Relaxed surfaces of Y5SiSe4 (Immm)

Miller indices refer to the conventional cell with roughly a = 4.1 Å, b = 5.8 Å, c = 20.4 Å. A slab's termination, or an adsorbate's site, needn't be the most stable one. Unless it was free, the lattice is the bulk crystal's, which may come from another functional.

A (105) slab (16 Se, 4 Si and 20 Y atoms), relaxed in r2SCAN:
40
Lattice="5.7687 0 0 -2.8844 14.4943 0 0 0 24.1592" pbc="T T F"
Se 0 11.602 7.531
Se 2.884 2.843 7.578
Si -0.001 5.839 7.598
Se 2.884 8.749 7.598
Se 2.886 14.471 7.6
Y 2.884 5.812 7.846
Y 0 2.99 7.906
Y 0 8.635 7.925
Y 2.884 11.599 8.005
Y 0.002 14.46 7.967
Y 0.001 5.721 10.499
Y 0.001 11.592 10.514
Si 0 2.898 10.645
Y 2.884 2.899 10.6
Y 2.882 8.752 10.563
Y 0 0.06 10.67
Se 2.885 5.844 10.691
Se -0.002 8.683 10.713
Se 0 14.477 10.701
Se 2.886 11.622 10.765
Se -0.001 5.792 13.394
Se 2.886 8.731 13.446
Si 0 0.021 13.514
Y 0 2.859 13.489
Se 2.885 2.937 13.458
Se -0.001 11.569 13.468
Y 2.885 0.021 13.559
Y 2.883 5.822 13.645
Y 0.002 8.661 13.596
Y 2.883 11.693 13.66
Y 2.883 2.954 16.192
Y 0 5.815 16.154
Y 2.885 8.779 16.234
Y 0.001 11.602 16.313
Y 2.885 14.424 16.253
Se 2.885 0.076 16.581
Se -0.001 2.943 16.56
Se 2.884 5.812 16.628
Se 0 8.665 16.562
Si 2.885 11.574 16.562

A (010) slab (16 Se, 4 Si and 20 Y atoms), relaxed in r2SCAN:
40
Lattice="4.098 0 0 0 20.5062 0 0 0 23.9531" pbc="T T F"
Se 2.049 2.054 7.477
Se 2.049 6.088 7.531
Si 2.049 10.253 7.549
Se 2.049 14.418 7.531
Se 2.049 18.452 7.477
Y 0 8.316 7.745
Y 0 12.19 7.745
Y 0 0 7.908
Y 0 4.055 7.884
Y 0 16.452 7.884
Y 2.049 1.94 10.536
Y 2.049 6.125 10.524
Se 0 8.162 10.523
Y 2.049 10.253 10.511
Se 0 12.345 10.523
Y 2.049 14.382 10.524
Y 2.049 18.566 10.536
Si 0 0 10.617
Se 0 4.078 10.604
Se 0 16.428 10.604
Se 2.049 6.175 13.349
Si 2.049 10.253 13.336
Se 2.049 14.331 13.349
Y 0 0 13.442
Se 2.049 2.092 13.43
Y 0 4.129 13.429
Y 0 8.313 13.417
Y 0 12.193 13.417
Y 0 16.378 13.429
Se 2.049 18.415 13.43
Y 2.049 10.253 16.045
Y 2.049 6.198 16.069
Y 2.049 14.308 16.069
Y 2.049 1.937 16.208
Y 2.049 18.569 16.208
Si 0 0 16.404
Se 0 4.165 16.422
Se 0 16.341 16.422
Se 0 8.199 16.476
Se 0 12.307 16.476

A (103) slab (24 Se, 6 Si and 30 Y atoms), relaxed in r2SCAN:
60
Lattice="5.7687 0 0 0 23.9091 0 0 0 25.8442" pbc="T T F"
Si 2.884 23.736 7.472
Y 0 23.561 7.751
Se 2.884 8.926 8.14
Se 0 20.822 8.278
Y 0 8.852 8.543
Y 2.884 21.11 8.54
Se 0 6.142 8.994
Se 2.884 18.19 9.014
Y 2.884 6.29 9.299
Y 0 18.232 9.411
Se 0 15.411 9.625
Se 2.884 3.481 9.736
Y 0 3.531 10.046
Y 2.884 15.521 10.026
Y 2.884 0.551 10.209
Se 2.884 12.697 10.289
Se 0 0.689 10.424
Y 0 12.672 10.58
Si 0 9.867 11.042
Y 2.884 9.875 10.988
Y 0 21.74 11.185
Si 2.884 21.767 11.205
Se 2.884 7.038 11.917
Y 0 7.123 11.898
Y 2.884 19.052 11.997
Se 0 18.954 12.053
Y 2.884 4.224 12.585
Y 0 16.132 12.598
Se 2.884 16.215 12.635
Se 0 4.266 12.733
Se 2.884 1.367 13.111
Se 0 13.328 13.209
Y 2.884 13.41 13.246
Y 0 1.409 13.259
Y 0 10.49 13.848
Se 2.884 10.589 13.792
Y 2.884 22.42 13.946
Se 0 22.505 13.928
Si 0 7.775 14.639
Y 2.884 7.803 14.659
Si 2.884 19.675 14.802
Y 0 19.667 14.856
Y 2.884 16.87 15.264
Se 2.884 4.944 15.421
Y 0 5.082 15.636
Se 0 16.845 15.555
Y 2.884 2.102 15.798
Y 0 14.021 15.818
Se 0 2.153 16.108
Se 2.884 14.131 16.22
Y 2.884 11.31 16.433
Y 0 23.252 16.546
Se 0 11.352 16.83
Se 2.884 23.4 16.85
Y 0 8.432 17.304
Y 2.884 20.69 17.301
Se 2.884 8.72 17.566
Se 0 20.616 17.704
Y 2.884 5.981 18.093
Si 0 5.806 18.372

A (011) slab (12 Se, 3 Si and 15 Y atoms), relaxed in r2SCAN with the first 14 atoms held:
30
Lattice="4.098 0 0 2.049 10.6511 0 0 0 31.3754" pbc="T T F"
Si 4.098 2.343 12.095
Y 2.049 0.48 12.619
Se 2.049 9.055 13.203
Y 4.098 7.088 13.757
Se 2.049 5.138 14.305
Y 4.098 3.124 14.871
Se 2.049 1.111 15.438
Y 2.049 9.812 15.986
Se 4.098 7.845 16.54
Y 2.049 5.769 17.124
Si 4.098 3.906 17.648
Y 2.049 2.042 18.172
Se 2.049 10.617 18.756
Y 4.098 8.65 19.31
Se 2.048 7.248 7.696
Y 4.097 5.507 8.38
Se 2.048 3.434 8.582
Y 4.097 1.578 9.508
Se 4.097 10.221 9.758
Y 2.048 8.3 10.32
Se 4.097 6.309 11.023
Y 2.049 4.185 11.538
Se 2.049 6.692 19.823
Y 4.099 4.676 20.418
Se 2.05 2.652 20.946
Y 4.1 0.679 21.55
Se 4.099 9.412 22.185
Y 2.05 7.31 22.54
Si 4.099 5.462 23.241
Y 2.05 3.604 23.565
